Relaxed structures: Fm-3m Au(111) on P4/mmm TlAlF4(001)

14 cells of Au(111) on 8 of TlAlF4(001), with [1-21] along [110]; the film is strained by +1.8% and +0.7% in the plane and −1.7% along its normal. The learned potential PET-MAD placed the film on the substrate, for up to three pairs of terminations. DFT then relaxed up to 6 Å on each side of the interface, with the rest of the substrate held and the rest of the film rigid, and the same atoms of each slab alone.

The interface (Al24Au70F96Tl24), relaxed in r2SCAN+rVV10:
214
Lattice="3.623 3.623 0 -14.4919 14.4919 0 0 0 43.2" pbc="T T F"
Tl 0.004 0.002 6.715
Tl -3.619 3.625 6.715
Tl -7.242 7.248 6.715
Tl -10.865 10.871 6.715
F 1.804 1.823 7.604
F -1.819 5.446 7.604
F 1.816 5.413 7.605
F -1.807 9.037 7.605
F -5.442 9.069 7.604
F -9.065 12.692 7.604
F -5.43 12.659 7.605
F -9.052 16.282 7.605
F 0.002 1.495 9.378
Al -1.81 1.812 9.37
Al 1.813 1.812 9.369
F -1.52 3.623 9.368
F 1.514 3.623 9.403
F -3.621 5.118 9.378
Al -5.433 5.435 9.37
Al -1.81 5.435 9.369
F 0.002 5.756 9.361
F -5.143 7.246 9.368
F -2.109 7.246 9.403
F -7.244 8.741 9.378
Al -9.055 9.058 9.37
Al -5.433 9.058 9.369
F -3.621 9.379 9.361
F -8.766 10.869 9.368
F -5.732 10.869 9.403
F -10.867 12.364 9.378
Al -12.678 12.681 9.37
Al -9.056 12.681 9.369
F -7.244 13.002 9.361
F -12.389 14.492 9.368
F -9.355 14.492 9.403
F -10.867 16.625 9.361
F -1.814 1.827 11.136
F -1.799 5.423 11.136
F -5.437 5.45 11.136
F -5.422 9.046 11.136
F -9.06 9.073 11.136
F -12.683 12.696 11.136
F -9.045 12.669 11.136
F -12.668 16.292 11.136
Tl 0 0 12.506
Tl -3.623 3.623 12.506
Tl 0 3.623 12.506
Tl -7.246 7.246 12.506
Tl -3.623 7.246 12.506
Tl -10.869 10.869 12.506
Tl -7.246 10.869 12.506
Tl -10.869 14.492 12.506
F -1.812 1.812 13.865
F 1.812 1.812 13.865
F -5.434 5.434 13.865
F -1.812 5.434 13.865
F -9.057 9.057 13.865
F -5.434 9.057 13.865
F -12.68 12.68 13.865
F -9.057 12.68 13.865
Al -1.812 1.812 15.637
F 0 1.812 15.637
Al 1.812 1.812 15.637
F -1.812 3.623 15.637
F 1.812 3.623 15.637
Al -5.434 5.434 15.637
F -3.623 5.434 15.637
Al -1.812 5.434 15.637
F 0 5.434 15.637
F -5.434 7.246 15.637
F -1.811 7.246 15.637
Al -9.057 9.057 15.637
F -7.246 9.057 15.637
Al -5.434 9.057 15.637
F -3.623 9.057 15.637
F -9.057 10.869 15.637
F -5.434 10.869 15.637
Al -12.68 12.68 15.637
F -10.869 12.68 15.637
Al -9.057 12.68 15.637
F -7.246 12.68 15.637
F -12.68 14.492 15.637
F -9.057 14.492 15.637
F -10.869 16.303 15.637
F -1.812 1.812 17.409
F 1.812 1.812 17.409
F -5.434 5.434 17.409
F -1.812 5.434 17.409
F -9.057 9.057 17.409
F -5.434 9.057 17.409
F -12.68 12.68 17.409
F -9.057 12.68 17.409
Tl 0 0 18.768
Tl -3.623 3.623 18.768
Tl 0 3.623 18.768
Tl -7.246 7.246 18.768
Tl -3.623 7.246 18.768
Tl -10.869 10.869 18.768
Tl -7.246 10.869 18.768
Tl -10.869 14.492 18.768
F 1.809 1.807 20.12
F -1.81 5.435 20.118
F 1.796 5.42 20.121
F -1.824 9.044 20.134
F -5.423 9.058 20.133
F -9.052 12.69 20.136
F -5.452 12.663 20.14
F -9.068 16.294 20.13
F -0.006 1.508 21.871
F -1.505 3.61 21.88
F 1.489 3.61 21.891
F -3.628 5.126 21.873
Al -1.818 5.423 21.883
Al 1.803 5.42 21.886
F -0.008 5.707 21.866
F -5.123 7.238 21.884
F -2.133 7.236 21.889
F -7.25 8.764 21.861
Al -5.44 9.05 21.897
Al -1.815 9.047 21.898
F -3.627 9.329 21.898
F -8.743 10.864 21.894
F -5.755 10.864 21.909
F -10.872 12.383 21.856
Al -9.061 12.672 21.9
Al -5.435 12.677 21.904
F -7.249 12.96 21.912
F -12.373 14.481 21.881
F -9.377 14.482 21.899
Al -12.686 16.293 21.885
Al -9.062 16.293 21.893
F -10.874 16.583 21.889
F 1.801 1.801 23.649
F -1.829 5.421 23.647
F 1.811 5.424 23.648
F -5.426 5.431 23.66
F -5.455 9.044 23.661
F -9.04 9.053 23.666
F -12.674 12.677 23.655
F -9.072 12.664 23.664
Tl -0.038 3.584 24.468
Tl -3.626 7.239 24.466
Tl -7.215 10.9 24.476
Tl -10.872 14.489 24.467
Au 0.15 1.645 27.088
Au -1.942 3.735 27.088
Au 0.951 4.535 27.113
Au -4.012 5.762 27.101
Au -1.145 6.569 27.088
Au -6.074 7.873 27.085
Au -3.217 8.675 27.104
Au -8.182 9.893 27.113
Au -5.28 10.7 27.09
Au -10.204 12.003 27.085
Au -7.376 12.798 27.091
Au -12.317 14.062 27.102
Au -9.402 14.857 27.103
Au -11.509 16.933 27.088
Au -1.489 2.096 29.443
Au 1.349 2.862 29.436
Au -3.566 4.158 29.447
Au -0.723 4.934 29.436
Au -5.633 6.23 29.443
Au -2.791 7.004 29.434
Au -7.71 8.296 29.446
Au -4.869 9.068 29.436
Au -9.781 10.366 29.446
Au -6.934 11.142 29.433
Au -11.847 12.443 29.443
Au -9.009 13.208 29.436
Au -13.918 14.51 29.447
Au -11.073 15.286 29.434
Au -0.298 3.287 31.752
Au 2.549 4.063 31.752
Au -2.368 5.357 31.752
Au 0.479 6.133 31.752
Au -4.438 7.427 31.752
Au -1.591 8.204 31.752
Au -6.508 9.498 31.752
Au -3.662 10.274 31.752
Au -8.579 11.568 31.752
Au -5.732 12.344 31.752
Au -10.649 13.638 31.752
Au -7.802 14.415 31.752
Au -12.719 15.709 31.752
Au -9.873 16.485 31.752
Au 0.132 1.643 34.08
Au -1.939 3.714 34.08
Au 0.908 4.49 34.08
Au -4.009 5.784 34.08
Au -1.162 6.56 34.08
Au -6.079 7.854 34.08
Au -3.232 8.631 34.08
Au -8.149 9.925 34.08
Au -5.303 10.701 34.08
Au -10.22 11.995 34.08
Au -7.373 12.771 34.08
Au -12.29 14.065 34.08
Au -9.443 14.841 34.08
Au -11.514 16.912 34.08
Au -1.507 2.077 36.46
Au 1.339 2.853 36.46
Au -3.578 4.147 36.46
Au -0.731 4.923 36.46
Au -5.648 6.217 36.46
Au -2.801 6.994 36.46
Au -7.718 8.287 36.46
Au -4.872 9.064 36.46
Au -9.788 10.358 36.46
Au -6.942 11.134 36.46
Au -11.859 12.428 36.46
Au -9.012 13.204 36.46
Au -13.929 14.498 36.46
Au -11.082 15.275 36.46

The strained slab of Fm-3m Au(111) alone (Au70), relaxed in r2SCAN+rVV10:
70
Lattice="3.623 3.623 0 -14.4919 14.4919 0 0 0 23.04" pbc="T T F"
Au 0.151 1.662 6.865
Au -1.918 3.732 6.865
Au 0.928 4.51 6.865
Au -3.99 5.801 6.865
Au -1.144 6.578 6.865
Au -6.06 7.872 6.865
Au -3.213 8.649 6.865
Au -8.133 9.94 6.865
Au -5.285 10.717 6.865
Au -10.2 12.013 6.865
Au -7.355 12.787 6.865
Au -12.272 14.082 6.865
Au -9.424 14.859 6.865
Au -11.496 16.928 6.865
Au -1.493 2.093 9.21
Au 1.353 2.869 9.21
Au -3.563 4.163 9.21
Au -0.717 4.939 9.21
Au -5.634 6.233 9.21
Au -2.787 7.009 9.21
Au -7.705 8.302 9.21
Au -4.858 9.079 9.21
Au -9.775 10.373 9.21
Au -6.929 11.149 9.21
Au -11.845 12.444 9.21
Au -8.998 13.22 9.211
Au -13.915 14.514 9.21
Au -11.068 15.29 9.21
Au -0.294 3.296 11.521
Au 2.553 4.073 11.521
Au -2.364 5.367 11.521
Au 0.483 6.143 11.521
Au -4.434 7.437 11.521
Au -1.588 8.213 11.521
Au -6.505 9.507 11.521
Au -3.658 10.284 11.521
Au -8.575 11.577 11.521
Au -5.728 12.354 11.521
Au -10.645 13.648 11.521
Au -7.798 14.424 11.521
Au -12.715 15.718 11.521
Au -9.869 16.494 11.521
Au 0.136 1.653 13.848
Au -1.935 3.723 13.848
Au 0.912 4.5 13.848
Au -4.005 5.793 13.848
Au -1.158 6.57 13.848
Au -6.075 7.864 13.848
Au -3.229 8.64 13.848
Au -8.145 9.934 13.848
Au -5.299 10.71 13.848
Au -10.216 12.004 13.848
Au -7.369 12.781 13.848
Au -12.286 14.075 13.848
Au -9.44 14.851 13.848
Au -11.51 16.921 13.848
Au -1.504 2.086 16.229
Au 1.343 2.862 16.229
Au -3.574 4.156 16.229
Au -0.727 4.933 16.229
Au -5.644 6.227 16.229
Au -2.797 7.003 16.229
Au -7.714 8.297 16.229
Au -4.868 9.073 16.229
Au -9.785 10.367 16.229
Au -6.938 11.144 16.229
Au -11.855 12.438 16.229
Au -9.008 13.214 16.229
Au -13.925 14.508 16.229
Au -11.079 15.284 16.229
